Relaxed surfaces of SrPdO3 (Pnma)

Miller indices refer to the conventional cell with roughly a = 5.6 Å, b = 7.9 Å, c = 5.6 Å. A slab's termination, or an adsorbate's site, needn't be the most stable one. Unless it was free, the lattice is the bulk crystal's, which may come from another functional.

A (001) slab (24 O, 8 Pd and 8 Sr atoms), relaxed in r2SCAN+rVV10:
40
Lattice="5.566 0 0 0 7.8843 0 0 0 26.0439" pbc="T T F"
O 4.473 0.106 7.777
O 4.473 3.836 7.777
O 2.779 5.913 8.485
Sr 5.563 5.913 8.496
Sr 0.154 1.971 8.752
Pd 2.999 3.965 8.948
Pd 2.999 7.861 8.948
O 2.679 1.971 9.11
O 1.111 4.202 9.937
O 1.111 7.625 9.937
O 3.838 4.178 10.677
O 3.838 7.649 10.677
O 5.467 1.971 11.148
Pd 0.006 3.954 11.596
Sr 2.449 5.913 11.602
Pd 0.006 7.872 11.596
Sr 2.956 1.971 11.664
O 5.545 5.913 12.058
O 1.607 0.314 12.767
O 1.607 3.628 12.767
O 4.39 0.314 13.277
O 4.39 3.628 13.277
O 2.762 5.913 13.986
Sr 0.173 1.971 14.38
Pd 2.789 3.954 14.447
Sr 5.232 5.913 14.442
Pd 2.789 7.872 14.447
O 2.684 1.971 14.896
O 1.055 4.178 15.367
O 1.055 7.649 15.367
O 3.894 4.202 16.107
O 3.894 7.625 16.107
O 5.462 1.971 16.934
Pd 0.216 3.965 17.096
Pd 0.216 7.861 17.096
Sr 2.937 1.971 17.292
Sr 2.78 5.913 17.548
O 5.562 5.913 17.559
O 1.69 0.106 18.267
O 1.69 3.836 18.267

A (010) slab (24 O, 8 Pd and 8 Sr atoms), relaxed in r2SCAN+rVV10 with the first 14 atoms held:
40
Lattice="5.5739 0 0 0 5.566 0 0 0 29.5059" pbc="T T F"
Pd 2.787 0 11.951
Pd 0 2.783 11.951
O 1.142 1.143 12.259
O 1.645 3.926 12.259
O 3.222 0.041 13.922
Sr 2.742 2.537 13.922
O 5.139 2.824 13.922
Sr 0.045 5.32 13.922
O 1.142 1.143 15.584
O 1.645 3.926 15.584
Pd 2.787 0 15.893
Pd 0 2.783 15.893
O 3.928 1.64 16.201
O 4.432 4.423 16.201
O 1.142 1.165 7.69
O 1.645 3.948 7.69
Pd 2.728 0.024 8.035
Pd 0.059 2.807 8.035
O 3.987 1.594 8.301
O 4.374 4.377 8.301
Sr 5.499 0.224 9.912
Sr 2.862 3.007 9.912
O 0.469 2.726 9.993
O 2.318 5.509 9.993
O 3.938 1.63 11.621
O 4.423 4.413 11.621
Sr 5.543 0.243 17.853
O 0.408 2.747 17.862
Sr 2.818 3.026 17.853
O 2.379 5.53 17.862
O 3.906 1.681 19.627
O 4.455 4.464 19.627
Pd 2.795 0.015 19.873
Pd 5.566 2.797 19.873
O 1.161 1.177 20.164
O 1.626 3.96 20.164
Sr 2.822 2.593 21.678
Sr 5.539 5.376 21.678
O 2.995 0.015 21.869
O 5.366 2.798 21.869

A (100) slab (24 O, 8 Pd and 8 Sr atoms), relaxed in r2SCAN+rVV10:
40
Lattice="5.5739 0 0 0 7.8843 0 0 0 26.035" pbc="T T F"
O 3.888 4.065 7.782
O 3.888 7.761 7.782
Sr 2.811 1.971 8.496
O 5.42 1.971 8.655
O 0.301 5.913 8.791
Pd 5.383 3.994 8.928
Sr 2.765 5.913 8.943
Pd 5.383 7.833 8.928
O 1.668 0.258 9.916
O 1.668 3.684 9.916
O 4.505 4.197 10.641
O 4.505 7.629 10.641
Sr 0.137 1.971 11.306
O 2.355 5.913 11.434
O 3.238 1.971 11.528
Pd 2.765 0.003 11.582
Pd 2.765 3.94 11.582
Sr 0.001 5.913 11.975
O 1.14 0.315 12.753
O 1.14 3.627 12.753
O 3.927 4.257 13.282
O 3.927 7.57 13.282
Sr 2.788 1.971 14.06
Pd 5.552 3.945 14.453
O 0.451 5.913 14.507
Pd 5.552 7.882 14.453
O 5.142 1.971 14.601
Sr 2.924 5.913 14.729
O 1.718 0.255 15.394
O 1.718 3.687 15.394
O 4.455 4.2 16.119
O 4.455 7.627 16.119
Pd 2.596 0.051 17.107
Sr 5.552 1.971 17.092
Pd 2.596 3.891 17.107
O 3.088 1.971 17.244
O 2.633 5.913 17.38
Sr 0.024 5.913 17.539
O 1.101 0.123 18.253
O 1.101 3.819 18.253

A (121) slab (48 O, 16 Pd and 16 Sr atoms), relaxed in r2SCAN+rVV10:
80
Lattice="7.8771 0 0 0.0112 11.1449 0 0 0 26.1513" pbc="T T F"
O 5.879 3.03 7.778
O 1.899 5.371 7.785
O 6.028 8.572 7.862
O 1.891 10.849 7.86
O 3.968 6.944 8.47
O 3.936 1.237 8.615
Sr 3.899 4.179 8.56
Sr 4.056 9.802 8.736
Sr 7.816 4.285 8.752
Sr 0.117 9.56 8.95
Pd 1.961 1.225 8.981
Pd 5.913 1.558 8.976
O 0.029 1.806 8.976
Pd 2.057 6.812 9.005
Pd 5.868 7.087 9.023
O 0.024 6.907 9.285
O 2.248 8.635 9.944
O 6.136 10.856 9.923
O 2.271 3.06 10.008
O 5.611 5.254 9.967
O 1.678 0.269 10.634
O 5.643 2.463 10.665
O 2.214 5.92 10.709
O 5.766 7.992 10.729
O 7.873 4.199 11.188
O 3.978 10.21 11.502
Sr 3.68 1.507 11.647
Sr 7.753 1.53 11.623
Pd 1.978 4.181 11.647
Pd 5.89 4.185 11.634
O 0.043 9.319 11.636
Pd 2.025 9.71 11.612
Pd 5.938 9.776 11.61
Sr 0.122 6.884 11.809
Sr 4.076 6.795 11.946
O 3.931 4.157 12.111
O 6.21 0.185 12.849
O 1.643 2.602 12.848
O 6.167 5.729 12.904
O 2.325 8.168 12.862
O 1.71 11.004 13.247
O 6.223 2.985 13.303
O 1.656 5.403 13.302
O 5.552 8.565 13.29
O 3.935 1.43 14.04
Sr 3.801 9.938 14.205
Sr 7.755 9.848 14.342
Pd 1.975 1.403 14.518
Pd 5.888 1.407 14.505
Sr 0.113 4.058 14.528
Sr 4.186 4.081 14.505
Pd 1.939 6.957 14.541
Pd 5.852 7.022 14.54
O 7.834 7.414 14.515
O 3.899 6.523 14.65
O 7.87 1.389 14.963
O 2.112 8.741 15.423
O 5.663 10.813 15.442
O 2.223 3.125 15.487
O 6.188 5.319 15.517
O 5.595 2.528 16.143
O 2.255 0.334 16.184
O 1.741 5.877 16.228
O 5.629 8.097 16.208
O 7.853 9.826 16.866
Pd 2.009 9.646 17.129
Pd 5.82 9.921 17.146
O 7.837 3.782 17.176
Pd 1.953 4.03 17.175
Pd 5.905 4.362 17.171
Sr 7.76 7.173 17.202
Sr 0.05 1.303 17.399
Sr 3.821 6.931 17.415
O 3.93 4.351 17.536
Sr 3.967 1.409 17.592
O 3.909 9.789 17.682
O 5.986 5.884 18.291
O 1.849 8.16 18.289
O 5.967 0.217 18.366
O 1.987 2.558 18.373

A (101) slab (36 O, 12 Pd and 12 Sr atoms), relaxed in r2SCAN+rVV10 with the first 20 atoms held:
60
Lattice="7.8843 0 0 0 7.8771 0 0 0 25.806" pbc="T T F"
Sr 5.913 4.092 11.639
Sr 5.913 0.217 11.702
O 4.251 2.334 11.847
O 7.576 2.334 11.847
O 0.308 5.565 11.842
O 3.634 5.565 11.842
Sr 1.971 7.683 11.987
Sr 1.971 3.808 12.05
O 4.251 0.011 13.46
O 7.576 0.011 13.46
O 1.971 1.705 13.477
O 5.913 5.585 13.535
Pd 0 1.983 13.814
Pd 3.942 1.983 13.814
Pd 0 5.922 13.814
Pd 3.942 5.922 13.814
O 1.971 6.259 14.092
O 5.913 2.262 14.15
O 0.308 3.955 14.168
O 3.634 3.955 14.168
O 0.155 1.829 7.85
O 3.787 1.829 7.85
O 4.078 6.045 7.841
O 7.748 6.045 7.841
Sr 5.913 3.819 7.897
Sr 5.913 7.755 8.016
Sr 1.971 3.778 8.08
Sr 1.971 7.815 8.172
O 5.913 1.711 9.536
O 4.238 3.945 9.527
O 7.589 3.945 9.527
O 1.971 5.666 9.507
Pd 0.015 1.969 9.845
Pd 3.927 1.969 9.845
Pd 0.001 5.912 9.834
Pd 3.941 5.912 9.834
O 0.334 0.008 10.132
O 3.608 0.008 10.132
O 1.971 2.354 10.057
O 5.913 6.273 10.063
Sr 5.913 0.201 15.61
Sr 5.913 4.116 15.75
O 0.348 1.574 15.752
O 3.595 1.574 15.752
O 4.263 6.329 15.772
O 7.563 6.329 15.772
Sr 1.971 3.803 16.001
Sr 1.971 7.711 16.09
O 5.913 1.934 17.287
O 4.088 3.952 17.349
O 7.738 3.952 17.349
O 1.971 5.695 17.545
Pd 0.016 1.934 17.677
Pd 3.926 1.934 17.677
Pd 4.002 5.954 17.702
Pd 7.824 5.954 17.702
O 1.971 2.255 18.019
O 0.229 0.008 18.1
O 3.713 0.008 18.1
O 5.913 6.011 18.167

A (101) slab (36 O, 12 Pd and 12 Sr atoms), relaxed in r2SCAN+rVV10 with the first 20 atoms held:
60
Lattice="7.8843 0 0 0 7.8771 0 0 0 25.806" pbc="T T F"
Sr 5.913 4.092 11.639
Sr 5.913 0.217 11.702
O 4.251 2.334 11.847
O 7.576 2.334 11.847
O 0.308 5.565 11.842
O 3.634 5.565 11.842
Sr 1.971 7.683 11.987
Sr 1.971 3.808 12.05
O 4.251 0.011 13.46
O 7.576 0.011 13.46
O 1.971 1.705 13.477
O 5.913 5.585 13.535
Pd 0 1.983 13.814
Pd 3.942 1.983 13.814
Pd 0 5.922 13.814
Pd 3.942 5.922 13.814
O 1.971 6.259 14.092
O 5.913 2.262 14.15
O 0.308 3.955 14.168
O 3.634 3.955 14.168
O 0.156 1.829 7.848
O 3.786 1.829 7.848
O 4.079 6.045 7.84
O 7.748 6.045 7.84
Sr 5.913 3.812 7.892
Sr 5.913 7.751 8.014
Sr 1.971 3.774 8.076
Sr 1.971 7.813 8.17
O 5.913 1.703 9.534
O 4.242 3.944 9.523
O 7.585 3.944 9.523
O 1.971 5.662 9.501
Pd 0.015 1.969 9.845
Pd 3.927 1.969 9.845
Pd 0.001 5.91 9.834
Pd 3.941 5.91 9.834
O 0.337 0.008 10.134
O 3.605 0.008 10.134
O 1.971 2.36 10.058
O 5.913 6.273 10.069
Sr 5.913 0.192 15.602
Sr 5.913 4.116 15.738
O 0.343 1.593 15.756
O 3.6 1.593 15.756
O 4.265 6.315 15.775
O 7.561 6.315 15.775
Sr 1.971 3.803 15.999
Sr 1.971 7.72 16.079
O 5.913 1.857 17.332
O 4.11 3.958 17.364
O 7.717 3.958 17.364
O 1.971 5.707 17.514
Pd 0.015 1.947 17.702
Pd 3.927 1.947 17.702
Pd 4.003 5.96 17.729
Pd 7.823 5.96 17.729
O 0.25 0.013 18.116
O 3.692 0.013 18.116
O 1.971 2.253 18.053
O 5.913 6.064 18.188

A (011) slab (72 O, 24 Pd and 24 Sr atoms), relaxed in r2SCAN+rVV10 with the first 44 atoms held:
120
Lattice="9.6556 0 0 0 11.1319 0 0 0 29.0541" pbc="T T F"
O 3.472 0.041 12.251
O 8.3 2.742 12.251
O 3.472 5.607 12.251
O 8.3 8.308 12.251
Sr 8.023 0.246 12.643
Sr 3.195 2.537 12.643
O 1.204 3.926 12.579
O 6.032 4.423 12.579
Sr 8.023 5.812 12.643
Sr 3.195 8.103 12.643
O 1.204 9.492 12.579
O 6.032 9.989 12.579
O 0.914 1.143 12.99
O 5.741 1.64 12.99
O 0.914 6.709 12.99
O 5.741 7.206 12.99
Pd 4.831 0 13.744
Pd 0.003 2.783 13.744
Pd 4.831 5.566 13.744
Pd 0.003 8.349 13.744
O 3.92 3.926 14.498
O 8.747 4.423 14.498
O 3.92 9.492 14.498
O 8.747 9.989 14.498
Sr 6.466 3.029 14.845
Sr 1.638 5.32 14.845
Sr 6.466 8.595 14.845
Sr 1.638 10.886 14.845
O 3.629 1.143 14.91
O 8.457 1.64 14.91
O 3.629 6.709 14.91
O 8.457 7.206 14.91
O 1.361 2.824 15.237
O 6.189 5.525 15.237
O 1.361 8.39 15.237
O 6.189 11.091 15.237
Pd 8.049 0 16.02
Pd 3.222 2.783 16.02
Pd 8.049 5.566 16.02
Pd 3.222 8.349 16.02
O 0.254 0.041 16.803
O 5.082 2.742 16.803
O 0.254 5.607 16.803
O 5.082 8.308 16.803
Sr 6.433 2.413 8.047
Sr 1.605 5.936 8.047
O 1.841 8.404 7.964
Sr 6.61 8.52 8.033
Sr 1.782 10.961 8.033
O 6.669 11.077 7.964
O 4.285 9.598 8.147
O 9.113 9.883 8.147
O 8.973 1.481 8.232
O 4.357 3.974 8.179
O 9.184 4.375 8.179
O 4.145 6.868 8.232
O 4.073 1.291 8.326
O 8.9 7.058 8.326
Pd 8.159 0.04 9.151
Pd 3.331 8.309 9.151
Pd 3.396 2.765 9.286
Pd 8.224 5.584 9.286
O 7.056 3.99 9.917
O 2.228 4.359 9.917
O 7.126 9.564 10.077
O 2.299 9.917 10.077
O 2.055 1.522 10.216
Sr 9.654 2.86 10.204
Sr 4.826 5.489 10.204
O 6.883 6.827 10.216
Sr 0.062 8.574 10.206
Sr 4.89 10.907 10.206
O 6.873 1.282 10.269
O 2.045 7.067 10.269
O 9.458 0.031 10.688
O 4.63 8.318 10.688
O 4.588 3.002 10.779
O 9.416 5.347 10.779
Pd 6.446 2.804 11.446
Pd 1.618 5.545 11.446
Pd 1.61 0.015 11.476
Pd 6.437 8.334 11.476
Sr 4.697 0.227 17.003
O 7.712 3.827 17.004
O 2.884 4.522 17.004
Sr 9.525 8.122 17.003
O 7.52 9.505 17.027
O 2.692 9.976 17.027
Sr 0.034 2.458 17.125
Sr 4.862 5.891 17.125
O 7.263 1.01 17.597
O 2.526 1.649 17.557
O 7.354 6.7 17.557
O 2.435 7.339 17.597
Pd 6.581 2.767 18.28
Pd 1.753 5.582 18.28
Pd 6.22 8.815 18.404
Pd 1.392 10.666 18.404
O 0.64 8.96 19.122
O 5.468 10.521 19.122
Sr 3.632 3.364 19.194
Sr 8.46 4.985 19.194
O 1.058 3.93 19.256
O 5.886 4.419 19.256
O 8.284 2.637 19.512
O 3.456 5.712 19.512
O 0.237 0.377 19.726
O 5.065 7.972 19.726
O 5.472 1.846 19.79
O 0.644 6.503 19.79
Pd 3.967 0.47 19.897
Pd 8.794 7.879 19.897
O 7.476 9.2 19.864
O 2.648 10.281 19.864
Pd 0.851 2.128 19.957
Pd 5.679 6.221 19.957
Sr 7.464 0.428 20.065
Sr 2.636 7.921 20.065
O 2.611 1.727 20.676
O 7.439 6.622 20.676

A (010) slab (96 O, 32 Pd and 32 Sr atoms), relaxed in r2SCAN+rVV10 with the first 72 atoms held:
160
Lattice="11.1477 0 0 0 11.1319 0 0 0 31.1686" pbc="T T F"
Pd 2.787 0 11.951
Pd 8.361 0 11.951
Pd 0 2.783 11.951
Pd 5.574 2.783 11.951
Pd 2.787 5.566 11.951
Pd 8.361 5.566 11.951
Pd 0 8.349 11.951
Pd 5.574 8.349 11.951
O 1.142 1.143 12.259
O 6.715 1.143 12.259
O 1.645 3.926 12.259
O 7.219 3.926 12.259
O 1.142 6.709 12.259
O 6.715 6.709 12.259
O 1.645 9.492 12.259
O 7.219 9.492 12.259
O 3.222 0.041 13.922
O 8.796 0.041 13.922
Sr 2.742 2.537 13.922
Sr 8.316 2.537 13.922
O 5.139 2.824 13.922
O 10.713 2.824 13.922
Sr 0.045 5.32 13.922
Sr 5.619 5.32 13.922
O 3.222 5.607 13.922
O 8.796 5.607 13.922
Sr 2.742 8.103 13.922
Sr 8.316 8.103 13.922
O 5.139 8.39 13.922
O 10.713 8.39 13.922
Sr 0.045 10.886 13.922
Sr 5.619 10.886 13.922
O 1.142 1.143 15.584
O 6.715 1.143 15.584
O 1.645 3.926 15.584
O 7.219 3.926 15.584
O 1.142 6.709 15.584
O 6.715 6.709 15.584
O 1.645 9.492 15.584
O 7.219 9.492 15.584
Pd 2.787 0 15.893
Pd 8.361 0 15.893
Pd 0 2.783 15.893
Pd 5.574 2.783 15.893
Pd 2.787 5.566 15.893
Pd 8.361 5.566 15.893
Pd 0 8.349 15.893
Pd 5.574 8.349 15.893
O 3.928 1.64 16.201
O 9.502 1.64 16.201
O 4.432 4.423 16.201
O 10.006 4.423 16.201
O 3.928 7.206 16.201
O 9.502 7.206 16.201
O 4.432 9.989 16.201
O 10.006 9.989 16.201
Sr 5.529 0.246 17.864
Sr 11.103 0.246 17.864
O 0.435 2.742 17.864
O 6.009 2.742 17.864
Sr 2.832 3.029 17.864
Sr 8.406 3.029 17.864
O 2.352 5.525 17.864
O 7.926 5.525 17.864
Sr 5.529 5.812 17.864
Sr 11.103 5.812 17.864
O 0.435 8.308 17.864
O 6.009 8.308 17.864
Sr 2.832 8.595 17.864
Sr 8.406 8.595 17.864
O 2.352 11.091 17.864
O 7.926 11.091 17.864
Pd 3.07 5.475 7.622
O 6.699 1.1 7.699
O 4.013 1.953 7.664
O 7.365 3.863 7.676
O 1.479 4.426 7.67
O 6.625 6.665 7.69
O 9.702 6.93 7.796
O 3.936 7.199 7.755
Pd 5.623 8.413 7.815
O 7.302 9.451 7.794
O 9.978 10.208 7.774
O 1.294 1.34 7.909
Pd 5.742 2.839 7.912
Pd 8.322 0.111 8.009
Pd 8.259 5.577 8.013
Pd 3.039 0.392 8.148
Pd 0.079 2.917 8.077
O 4.562 4.403 8.244
O 4.231 9.959 8.215
O 9.653 1.635 8.444
O 9.905 4.418 8.429
Pd 10.419 8.524 8.379
Sr 5.601 0.093 9.946
Sr 2.993 3.145 9.86
Sr 5.404 5.886 9.937
O 0.409 8.328 9.91
Sr 2.977 8.482 9.891
Sr 11.112 0.321 9.963
O 5.923 2.594 9.971
O 0.56 2.933 10.023
Sr 8.378 3.055 9.965
Sr 0.146 5.655 9.986
O 2.623 5.688 9.994
O 7.845 5.694 9.994
O 5.663 8.38 9.955
O 2.383 10.933 9.955
O 8.012 10.902 9.987
Sr 8.072 8.404 10.097
O 3.943 1.604 11.537
O 9.579 7.143 11.529
O 9.519 1.624 11.598
O 4.431 4.408 11.609
O 9.99 4.413 11.615
O 9.971 9.936 11.551
O 3.919 7.225 11.707
O 4.435 10.001 11.673
O 9.488 1.66 19.621
O 10.01 4.446 19.605
O 9.485 7.227 19.617
O 3.874 7.278 19.646
O 10.02 10.016 19.615
O 3.877 1.718 19.677
O 4.487 4.491 19.679
O 4.477 10.05 19.654
Pd 2.79 5.588 19.839
Pd 2.79 0.012 19.86
Pd 8.361 0.002 19.863
Pd 5.565 2.794 19.868
Pd 11.14 2.791 19.888
Pd 8.357 5.57 19.858
Pd 5.554 8.356 19.864
Pd 11.145 8.354 19.877
O 7.218 3.932 20.143
O 6.721 6.733 20.123
O 7.204 9.505 20.141
O 6.725 1.166 20.151
O 1.587 4.005 20.217
O 1.192 6.761 20.232
O 1.603 9.553 20.246
O 1.199 1.207 20.274
Sr 8.39 2.559 21.678
Sr 2.815 2.699 21.736
Sr 5.743 5.343 21.726
Sr 11.024 5.406 21.725
Sr 8.379 8.146 21.67
Sr 5.697 10.873 21.715
Sr 11.073 10.909 21.741
Sr 2.749 8.116 21.827
O 10.871 8.336 21.85
O 3.165 0.12 21.894
O 5.386 2.802 21.87
O 10.893 2.805 21.866
O 3.211 5.477 21.867
O 8.475 5.573 21.872
O 5.375 8.346 21.867
O 8.505 11.119 21.873
O 2.172 5.77 22.789
O 2.3 10.552 22.762
